Relaxed structures from a DFT study of MoO(PhEt) adsorbed on Mo(111)

They can include metastable forms and reference structures, such as a clean host or a free molecule. Learned potentials proposed many of the starting structures, and made any amorphous part.

A slab (C8H10Mo109O), relaxed in rev-vdW-DF2 with the first 54 atoms held:
128
Lattice="13.3588 0 0 -6.6794 11.5691 0 0 0 27.5" pbc="T T F"
Mo 0 2.571 6
Mo 4.453 2.571 6
Mo 8.906 2.571 6
Mo -2.226 6.427 6
Mo 2.227 6.427 6
Mo 6.679 6.427 6
Mo -4.453 10.284 6
Mo 0 10.284 6
Mo 4.453 10.284 6
Mo 2.227 1.286 6.909
Mo 6.679 1.286 6.909
Mo 11.132 1.286 6.909
Mo 0 5.142 6.909
Mo 4.453 5.142 6.909
Mo 8.906 5.142 6.909
Mo -2.226 8.998 6.909
Mo 2.226 8.998 6.909
Mo 6.679 8.998 6.909
Mo 0 0 7.818
Mo 4.453 0 7.818
Mo 8.906 0 7.818
Mo -2.227 3.856 7.818
Mo 2.226 3.856 7.818
Mo 6.679 3.856 7.818
Mo -4.453 7.713 7.818
Mo 0 7.713 7.818
Mo 4.453 7.713 7.818
Mo 0 2.571 8.727
Mo 4.453 2.571 8.727
Mo 8.906 2.571 8.727
Mo -2.226 6.427 8.727
Mo 2.227 6.427 8.727
Mo 6.679 6.427 8.727
Mo -4.453 10.284 8.727
Mo 0 10.284 8.727
Mo 4.453 10.284 8.727
Mo 2.227 1.286 9.636
Mo 6.679 1.286 9.636
Mo 11.132 1.286 9.636
Mo 0 5.142 9.636
Mo 4.453 5.142 9.636
Mo 8.906 5.142 9.636
Mo -2.226 8.998 9.636
Mo 2.226 8.998 9.636
Mo 6.679 8.998 9.636
Mo 0 0 10.545
Mo 4.453 0 10.545
Mo 8.906 0 10.545
Mo -2.227 3.856 10.545
Mo 2.226 3.856 10.545
Mo 6.679 3.856 10.545
Mo -4.453 7.713 10.545
Mo 0 7.713 10.545
Mo 4.453 7.713 10.545
Mo -0.002 2.581 11.463
Mo 4.455 2.575 11.47
Mo 8.908 2.56 11.471
Mo -2.226 6.426 11.451
Mo 2.227 6.438 11.471
Mo 6.67 6.433 11.469
Mo -4.446 10.279 11.462
Mo 0.011 10.28 11.472
Mo 4.441 10.277 11.459
Mo 2.244 1.295 12.387
Mo 6.681 1.282 12.402
Mo 11.136 1.292 12.388
Mo -0.001 5.143 12.387
Mo 4.449 5.145 12.397
Mo 8.898 5.136 12.391
Mo -2.225 8.996 12.388
Mo 2.242 9.004 12.397
Mo 6.691 8.995 12.384
Mo 0.022 0.01 13.246
Mo 11.126 3.848 13.283
Mo 2.22 3.866 13.293
Mo 6.686 3.859 13.296
Mo 0.017 7.723 13.301
Mo 4.432 7.74 13.32
Mo 8.898 7.711 13.284
Mo 2.242 11.535 13.32
Mo -2.219 11.557 13.292
Mo 4.522 10.316 14.149
Mo -2.251 6.412 14.229
Mo 2.229 6.432 14.235
Mo 0.012 10.278 14.232
Mo 0.009 2.522 14.259
Mo 8.898 2.534 14.261
Mo 4.466 2.58 14.277
Mo 6.647 6.435 14.258
Mo -4.484 10.306 14.256
Mo 2.255 1.301 15.008
Mo 6.665 1.271 15.021
Mo 11.167 1.298 15.036
Mo -0.013 5.143 15.009
Mo 4.434 5.145 15.024
Mo 8.89 5.13 15.007
Mo -2.231 8.984 15.012
Mo 6.708 9.009 15.036
Mo 2.192 8.974 15.224
Mo -2.235 3.871 15.737
Mo 2.221 3.867 15.736
Mo 6.681 3.86 15.74
Mo 8.911 7.694 15.741
Mo -2.217 11.567 15.734
Mo -0.157 7.621 15.793
Mo 4.493 7.768 15.907
Mo 2.323 11.561 15.916
Mo 0.072 0.037 15.952
Mo 4.622 10.354 16.754
C 1.484 8.559 17.301
C 2.738 7.855 17.535
C 1.471 10.003 17.502
H 2.663 6.766 17.617
H 0.476 10.454 17.571
H 0.564 8.022 17.697
O 6.113 11.236 17.701
H 8.699 1.2 17.853
C 3.831 8.527 18.216
C 2.583 10.678 18.164
C 9.017 0.509 18.689
H 4.579 7.909 18.724
C 3.676 9.886 18.67
H 9.968 0.927 19.052
H 6.956 0.251 19.381
H 4.306 10.273 19.473
C 7.928 0.591 19.765
H 7.808 1.627 20.112
H 1.514 11.532 20.629

A slab (C8H10Mo109O), relaxed in rev-vdW-DF2 with the first 54 atoms held:
128
Lattice="13.3588 0 0 -6.6794 11.5691 0 0 0 27.5" pbc="T T F"
Mo 0 2.571 6
Mo 4.453 2.571 6
Mo 8.906 2.571 6
Mo -2.226 6.427 6
Mo 2.227 6.427 6
Mo 6.679 6.427 6
Mo -4.453 10.284 6
Mo 0 10.284 6
Mo 4.453 10.284 6
Mo 2.227 1.286 6.909
Mo 6.679 1.286 6.909
Mo 11.132 1.286 6.909
Mo 0 5.142 6.909
Mo 4.453 5.142 6.909
Mo 8.906 5.142 6.909
Mo -2.226 8.998 6.909
Mo 2.226 8.998 6.909
Mo 6.679 8.998 6.909
Mo 0 0 7.818
Mo 4.453 0 7.818
Mo 8.906 0 7.818
Mo -2.227 3.856 7.818
Mo 2.226 3.856 7.818
Mo 6.679 3.856 7.818
Mo -4.453 7.713 7.818
Mo 0 7.713 7.818
Mo 4.453 7.713 7.818
Mo 0 2.571 8.727
Mo 4.453 2.571 8.727
Mo 8.906 2.571 8.727
Mo -2.226 6.427 8.727
Mo 2.227 6.427 8.727
Mo 6.679 6.427 8.727
Mo -4.453 10.284 8.727
Mo 0 10.284 8.727
Mo 4.453 10.284 8.727
Mo 2.227 1.286 9.636
Mo 6.679 1.286 9.636
Mo 11.132 1.286 9.636
Mo 0 5.142 9.636
Mo 4.453 5.142 9.636
Mo 8.906 5.142 9.636
Mo -2.226 8.998 9.636
Mo 2.226 8.998 9.636
Mo 6.679 8.998 9.636
Mo 0 0 10.545
Mo 4.453 0 10.545
Mo 8.906 0 10.545
Mo -2.227 3.856 10.545
Mo 2.226 3.856 10.545
Mo 6.679 3.856 10.545
Mo -4.453 7.713 10.545
Mo 0 7.713 10.545
Mo 4.453 7.713 10.545
Mo 0.003 2.574 11.47
Mo 4.455 2.56 11.468
Mo 8.904 2.582 11.463
Mo -2.225 6.438 11.473
Mo 2.217 6.434 11.472
Mo 6.679 6.427 11.451
Mo -4.442 10.279 11.47
Mo -0.012 10.277 11.459
Mo 4.459 10.279 11.463
Mo 2.229 1.279 12.398
Mo 6.684 1.294 12.385
Mo 11.149 1.296 12.387
Mo -0.002 5.143 12.403
Mo 4.445 5.136 12.391
Mo 8.905 5.144 12.389
Mo -2.213 9.006 12.397
Mo 2.236 8.995 12.387
Mo 6.68 8.995 12.386
Mo 8.925 0.013 13.246
Mo -2.232 3.867 13.293
Mo 2.234 3.858 13.296
Mo 6.674 3.851 13.282
Mo -4.437 7.723 13.301
Mo -0.021 7.741 13.319
Mo 4.443 7.71 13.286
Mo -2.211 11.535 13.322
Mo 6.685 11.556 13.293
Mo 0.065 10.32 14.148
Mo -2.222 6.44 14.233
Mo 6.656 6.408 14.23
Mo -4.448 10.281 14.234
Mo 4.446 2.535 14.263
Mo 8.914 2.526 14.258
Mo 0.018 2.569 14.276
Mo 2.192 6.435 14.259
Mo 4.418 10.307 14.256
Mo 2.222 1.264 15.023
Mo 6.707 1.303 15.032
Mo 11.161 1.301 15.007
Mo -0.019 5.131 15.022
Mo 4.437 5.13 15.007
Mo 8.894 5.144 15.011
Mo 2.254 9.016 15.04
Mo 6.672 8.983 15.01
Mo -2.264 8.979 15.223
Mo 2.234 3.847 15.739
Mo -2.229 3.866 15.734
Mo 6.666 3.867 15.74
Mo 4.463 7.696 15.739
Mo -6.673 11.563 15.736
Mo 8.746 7.628 15.793
Mo 4.528 0.005 15.908
Mo 0.039 7.797 15.922
Mo 8.976 0.041 15.95
Mo 0.149 10.393 16.753
C -2.978 8.577 17.302
C -1.735 7.841 17.501
C -2.956 10.015 17.54
H -1.845 6.756 17.593
H -3.935 10.499 17.62
H -3.903 8.051 17.7
O 1.657 11.252 17.7
H 0.862 6.875 17.786
C -0.588 8.464 18.163
C -1.828 10.618 18.223
H 4.695 0.005 18.732
C 0.478 7.503 18.654
C -0.725 9.805 18.672
H 2.136 8.916 18.754
H -0.005 6.736 19.29
C 1.679 8.118 19.36
H -0.076 10.166 19.471
H 2.441 7.349 19.55
H 1.39 8.548 20.33

A slab (C8H10Mo109O), relaxed in rev-vdW-DF2 with the first 54 atoms held:
128
Lattice="13.3588 0 0 -6.6794 11.5691 0 0 0 27.5" pbc="T T F"
Mo 0 2.571 6
Mo 4.453 2.571 6
Mo 8.906 2.571 6
Mo -2.226 6.427 6
Mo 2.227 6.427 6
Mo 6.679 6.427 6
Mo -4.453 10.284 6
Mo 0 10.284 6
Mo 4.453 10.284 6
Mo 2.227 1.286 6.909
Mo 6.679 1.286 6.909
Mo 11.132 1.286 6.909
Mo 0 5.142 6.909
Mo 4.453 5.142 6.909
Mo 8.906 5.142 6.909
Mo -2.226 8.998 6.909
Mo 2.226 8.998 6.909
Mo 6.679 8.998 6.909
Mo 0 0 7.818
Mo 4.453 0 7.818
Mo 8.906 0 7.818
Mo -2.227 3.856 7.818
Mo 2.226 3.856 7.818
Mo 6.679 3.856 7.818
Mo -4.453 7.713 7.818
Mo 0 7.713 7.818
Mo 4.453 7.713 7.818
Mo 0 2.571 8.727
Mo 4.453 2.571 8.727
Mo 8.906 2.571 8.727
Mo -2.226 6.427 8.727
Mo 2.227 6.427 8.727
Mo 6.679 6.427 8.727
Mo -4.453 10.284 8.727
Mo 0 10.284 8.727
Mo 4.453 10.284 8.727
Mo 2.227 1.286 9.636
Mo 6.679 1.286 9.636
Mo 11.132 1.286 9.636
Mo 0 5.142 9.636
Mo 4.453 5.142 9.636
Mo 8.906 5.142 9.636
Mo -2.226 8.998 9.636
Mo 2.226 8.998 9.636
Mo 6.679 8.998 9.636
Mo 0 0 10.545
Mo 4.453 0 10.545
Mo 8.906 0 10.545
Mo -2.227 3.856 10.545
Mo 2.226 3.856 10.545
Mo 6.679 3.856 10.545
Mo -4.453 7.713 10.545
Mo 0 7.713 10.545
Mo 4.453 7.713 10.545
Mo 0.003 2.571 11.46
Mo 4.448 2.563 11.466
Mo 8.899 2.576 11.467
Mo -2.231 6.437 11.472
Mo 2.231 6.425 11.454
Mo 6.684 6.433 11.477
Mo -4.45 10.277 11.459
Mo -0.012 10.278 11.472
Mo 4.458 10.275 11.468
Mo 2.224 1.288 12.387
Mo 6.68 1.288 12.39
Mo 11.122 1.293 12.386
Mo 0.004 5.146 12.381
Mo 4.466 5.139 12.389
Mo 8.903 5.142 12.398
Mo -2.237 9.003 12.39
Mo 2.227 8.996 12.382
Mo 6.675 8.978 12.394
Mo 2.232 3.846 13.284
Mo -2.215 3.869 13.286
Mo 6.669 3.856 13.294
Mo -4.441 7.735 13.315
Mo -0.014 7.722 13.292
Mo 4.47 7.711 13.299
Mo -2.234 11.547 13.322
Mo 2.218 11.566 13.287
Mo 6.673 11.555 13.289
Mo -4.474 10.291 14.15
Mo -0.002 2.587 14.249
Mo -2.239 6.44 14.226
Mo 2.26 6.408 14.23
Mo -0.006 10.288 14.231
Mo 4.46 10.286 14.24
Mo 4.457 2.55 14.262
Mo 8.91 2.57 14.274
Mo 6.724 6.455 14.298
Mo 6.674 1.271 15.024
Mo 11.114 1.295 15
Mo 4.468 5.128 15.012
Mo 8.926 5.123 15.023
Mo 0.012 5.16 15.008
Mo 2.227 8.994 15.005
Mo 2.214 1.298 15.059
Mo 6.618 8.981 15.142
Mo -2.158 9.006 15.202
Mo 8.898 0.003 15.733
Mo -2.211 3.852 15.734
Mo 6.66 3.855 15.739
Mo 13.314 0.071 15.803
Mo 2.228 3.863 15.752
Mo 0.155 7.623 15.785
Mo 4.374 7.667 15.772
Mo 4.442 0.029 15.904
Mo -4.403 7.675 15.931
Mo -4.564 10.275 16.681
O 6.82 9.992 17.005
C -1.534 8.469 17.304
C -1.56 9.916 17.479
C -2.753 7.717 17.6
H -0.576 10.392 17.572
H -2.637 6.636 17.714
H -0.584 7.982 17.693
H 7.859 6.973 17.758
C -2.702 10.562 18.129
C -3.88 8.366 18.232
C -3.784 9.738 18.642
H -2.526 11.515 18.642
C 8.31 7.506 18.654
H 7.495 8.156 19.008
H 9.397 5.715 19.284
H -4.459 10.129 19.409
C 8.648 6.418 19.676
H 7.748 5.84 19.931
H 9.047 6.866 20.598

A slab (C8H10Mo109O), relaxed in rev-vdW-DF2 with the first 54 atoms held:
128
Lattice="13.3588 0 0 -6.6794 11.5691 0 0 0 27.5" pbc="T T F"
Mo 0 2.571 6
Mo 4.453 2.571 6
Mo 8.906 2.571 6
Mo -2.226 6.427 6
Mo 2.227 6.427 6
Mo 6.679 6.427 6
Mo -4.453 10.284 6
Mo 0 10.284 6
Mo 4.453 10.284 6
Mo 2.227 1.286 6.909
Mo 6.679 1.286 6.909
Mo 11.132 1.286 6.909
Mo 0 5.142 6.909
Mo 4.453 5.142 6.909
Mo 8.906 5.142 6.909
Mo -2.226 8.998 6.909
Mo 2.226 8.998 6.909
Mo 6.679 8.998 6.909
Mo 0 0 7.818
Mo 4.453 0 7.818
Mo 8.906 0 7.818
Mo -2.227 3.856 7.818
Mo 2.226 3.856 7.818
Mo 6.679 3.856 7.818
Mo -4.453 7.713 7.818
Mo 0 7.713 7.818
Mo 4.453 7.713 7.818
Mo 0 2.571 8.727
Mo 4.453 2.571 8.727
Mo 8.906 2.571 8.727
Mo -2.226 6.427 8.727
Mo 2.227 6.427 8.727
Mo 6.679 6.427 8.727
Mo -4.453 10.284 8.727
Mo 0 10.284 8.727
Mo 4.453 10.284 8.727
Mo 2.227 1.286 9.636
Mo 6.679 1.286 9.636
Mo 11.132 1.286 9.636
Mo 0 5.142 9.636
Mo 4.453 5.142 9.636
Mo 8.906 5.142 9.636
Mo -2.226 8.998 9.636
Mo 2.226 8.998 9.636
Mo 6.679 8.998 9.636
Mo 0 0 10.545
Mo 4.453 0 10.545
Mo 8.906 0 10.545
Mo -2.227 3.856 10.545
Mo 2.226 3.856 10.545
Mo 6.679 3.856 10.545
Mo -4.453 7.713 10.545
Mo 0 7.713 10.545
Mo 4.453 7.713 10.545
Mo 0.007 2.573 11.466
Mo 4.455 2.563 11.474
Mo 8.896 2.572 11.467
Mo -2.225 6.44 11.472
Mo 2.221 6.435 11.469
Mo 6.678 6.425 11.454
Mo -4.443 10.281 11.469
Mo -0.009 10.286 11.46
Mo 4.451 10.281 11.46
Mo 2.23 1.286 12.395
Mo 6.666 1.3 12.398
Mo 11.144 1.292 12.385
Mo 0.003 5.141 12.397
Mo 4.446 5.132 12.389
Mo 8.905 5.145 12.382
Mo -2.215 9.008 12.391
Mo 2.232 8.999 12.387
Mo 6.682 8.992 12.378
Mo 8.899 0.018 13.288
Mo 6.672 3.846 13.298
Mo -2.222 3.864 13.284
Mo 2.238 3.864 13.294
Mo -4.437 7.721 13.292
Mo -0.016 7.732 13.317
Mo 4.438 7.712 13.285
Mo -2.214 11.547 13.318
Mo 6.685 11.552 13.284
Mo 8.909 2.568 14.238
Mo -2.212 6.436 14.23
Mo 6.653 6.408 14.231
Mo -4.44 10.289 14.228
Mo 0.023 10.301 14.152
Mo 4.472 10.277 14.245
Mo 4.465 2.517 14.307
Mo 0.009 2.564 14.274
Mo 2.206 6.436 14.262
Mo 2.212 1.268 15.024
Mo 11.156 1.297 14.998
Mo -0.007 5.142 15.021
Mo 4.44 5.139 15.012
Mo 8.91 5.145 15.006
Mo 6.688 8.978 15.009
Mo 6.706 1.362 15.146
Mo 2.239 9.013 15.061
Mo -2.255 8.938 15.201
Mo -2.215 3.863 15.732
Mo 2.241 3.863 15.735
Mo 4.46 7.709 15.748
Mo 6.67 11.556 15.733
Mo 8.996 0.005 15.803
Mo 6.678 3.946 15.776
Mo 8.749 7.63 15.785
Mo 0.028 7.743 15.915
Mo -2.287 11.547 15.916
Mo 0.024 10.422 16.694
O 7.484 0.682 17.002
C -3.028 8.665 17.306
C -1.776 7.934 17.46
H -1.891 6.849 17.569
C -3.033 10.096 17.606
H -3.935 8.106 17.697
H -4.015 10.561 17.743
H 0.785 6.875 17.859
C -0.6 8.556 18.098
C -1.888 10.686 18.263
C 0.421 7.579 18.667
H 2.151 8.897 18.677
C -0.76 9.887 18.654
H 4.672 0.088 18.754
C 1.641 8.186 19.347
H -0.107 6.891 19.357
H -0.084 10.247 19.432
H 2.359 7.398 19.613
H 1.365 8.712 20.273
